Relaxed point defects in AsP6In7 (R3)

Each is one defect in a periodic cell, named by the atoms that it adds and removes. Nearby atoms may have rearranged, and its site needn't be the most stable one. Unless it was free, the lattice is the bulk crystal's, which may come from another functional.

One interstitial H atom (As4HIn28P24, charge +1), loosely relaxed in r2SCAN+rVV10:
57
Lattice="-5.5308 -9.5796 0 5.5308 -9.5796 0 0 -6.3864 13.6557" pbc="T T T"
P -0.829 -15.037 0.018
P 2.354 -12.318 0.029
P -1.585 -10.94 0.044
In -0.551 -19.22 2.403
In 1.518 -8.218 2.544
In -2.492 -6.803 2.504
In 0.789 -4.075 2.525
In -0.837 -15.042 2.557
In 2.345 -12.361 2.579
In -1.5 -11.023 2.58
P 1.505 -14.602 3.429
P -2.409 -13.231 3.424
P 0.82 -10.498 3.431
H -4.172 -9.676 3.383
As -0.087 -6.37 3.444
P -1.675 -17.276 3.469
P 4.698 -11.897 3.455
P -2.899 -9.113 3.589
In -1.585 -17.338 6.034
In 1.619 -14.621 5.981
In -2.417 -13.249 5.978
In 4.727 -11.837 6.022
In 0.801 -10.444 5.982
In -0.001 -6.375 6.071
In -3.102 -9.115 6.155
P 0.784 -16.868 6.821
P -3.964 -11.404 6.827
P 3.147 -10.021 6.843
P -3.165 -15.512 6.863
P 3.949 -14.116 6.851
As -0.012 -12.766 6.852
P -0.752 -8.646 6.919
In 0.779 -16.818 9.372
In -3.165 -15.514 9.42
In 3.939 -14.119 9.404
In -3.92 -11.435 9.377
In 3.101 -10.052 9.395
In -0.014 -12.77 9.475
In -0.785 -8.668 9.464
As -0.013 -19.149 10.249
P 3.138 -16.401 10.205
P -4.755 -13.68 10.222
P -0.819 -15.044 10.274
P 2.349 -12.318 10.27
P -1.595 -10.938 10.276
P 1.574 -8.205 10.267
In 3.057 -16.446 12.736
In 0.783 -23.168 12.759
In -3.892 -17.872 12.807
In -0.811 -15.062 12.821
In 2.359 -12.336 12.813
In -1.602 -10.94 12.819
In -0.007 -19.155 12.864
P -2.398 -13.224 13.635
P 0.768 -10.514 13.647
As -0.019 -6.381 13.563
P 1.548 -14.602 13.654

One interstitial H atom (As4HIn28P24, charge -1), relaxed in r2SCAN+rVV10:
57
Lattice="-5.5308 -9.5796 0 5.5308 -9.5796 0 0 -6.3864 13.6557" pbc="T T T"
P -1.549 -10.949 0
P -2.331 -6.847 0
P 0.809 -4.15 0.004
In -0.784 -15.07 2.548
In 2.398 -12.336 2.548
In 1.59 -8.211 2.548
In 0.022 -19.174 2.56
In -1.555 -10.949 2.55
In -2.331 -6.858 2.557
In 0.798 -4.145 2.561
P -1.562 -17.352 3.385
P 1.582 -14.615 3.361
P -2.359 -13.224 3.36
P 4.756 -11.865 3.388
P 0.818 -10.503 3.372
P -3.15 -9.134 3.393
As 0.01 -6.404 3.612
In -1.509 -17.335 5.936
In 1.623 -14.65 5.907
In -2.372 -13.227 5.903
In 4.744 -11.851 5.942
In 0.856 -10.479 5.921
In -3.136 -9.175 5.946
In 0.04 -6.406 6.418
P 0.845 -16.904 6.789
P -3.025 -15.499 6.772
P 3.916 -14.082 6.802
As 0.025 -12.788 6.816
P -3.954 -11.432 6.792
P 3.192 -10.011 6.794
P -0.802 -8.771 6.817
H 0.122 -6.363 8.457
In 0.76 -16.81 9.35
In -3.362 -15.581 9.307
In -3.863 -11.427 9.349
In 4.029 -14.225 9.352
In 3.118 -10.128 9.359
In -0.775 -8.647 9.368
In -0.004 -12.83 9.452
As 0.004 -19.168 10.208
P 3.12 -16.444 10.221
P -0.91 -15.082 10.204
P 2.383 -12.402 10.226
P -1.542 -10.95 10.243
P -4.722 -13.63 10.251
P 1.585 -8.309 10.252
In -0.784 -15.071 12.748
In 0.847 -23.201 12.786
In 0.022 -19.177 12.833
In -3.88 -17.878 12.79
In 3.113 -16.448 12.764
In 2.389 -12.352 12.772
In -1.551 -10.965 12.788
P 2.389 -18.728 13.65
P 1.565 -14.61 13.64
As 0.02 -6.396 13.6
P -0.797 -21.445 13.654

One interstitial H atom (As4HIn28P24, atomic moments summing to 0.5 μB), loosely relaxed in r2SCAN+rVV10:
57
Lattice="-5.5308 -9.5796 0 5.5308 -9.5796 0 0 -6.3864 13.6557" pbc="T T T"
P -0.804 -15.04 0.037
P 2.38 -12.318 0.048
P -1.554 -10.938 0.035
P 1.576 -8.216 0.007
P 0.804 -4.107 0.005
In 4.572 -9.748 2.307
In -2.463 -6.796 2.512
In 0.811 -4.072 2.548
In -0.829 -15.044 2.583
In 2.356 -12.38 2.606
In -1.521 -10.991 2.576
In 1.545 -8.232 2.562
H -4.229 -9.508 3.138
P 1.513 -14.622 3.441
P -2.385 -13.211 3.425
P 0.813 -10.512 3.421
As -0.058 -6.368 3.44
P -1.675 -17.24 3.508
P 4.706 -11.96 3.5
P -2.96 -9.09 3.52
In -1.59 -17.316 6.047
In 1.621 -14.638 5.988
In -2.413 -13.25 5.976
In 4.734 -11.874 6.04
In 0.805 -10.445 5.966
In -3.143 -9.122 6.083
In -0.004 -6.375 6.064
P 0.784 -16.877 6.844
P -3.957 -11.403 6.833
P 3.157 -10.026 6.835
P -3.178 -15.501 6.889
P 3.94 -14.139 6.889
As -0.004 -12.77 6.855
P -0.781 -8.656 6.878
In 0.779 -16.827 9.387
In -3.18 -15.507 9.439
In 3.93 -14.142 9.431
In -3.919 -11.427 9.377
In 3.097 -10.064 9.381
In -0.798 -8.67 9.427
In -0.014 -12.775 9.479
P 3.135 -16.421 10.232
P -4.759 -13.664 10.235
P 1.568 -8.217 10.244
As -0.02 -19.156 10.261
P -0.822 -15.048 10.279
P 2.351 -12.324 10.283
P -1.589 -10.936 10.28
In 0.815 -23.172 12.776
In -3.867 -17.851 12.788
In 3.13 -16.442 12.777
In -0.78 -15.05 12.829
In 2.377 -12.332 12.832
In -1.566 -10.925 12.83
In 0.025 -19.161 12.882
As -5.478 -15.95 13.586
P -2.362 -13.205 13.642
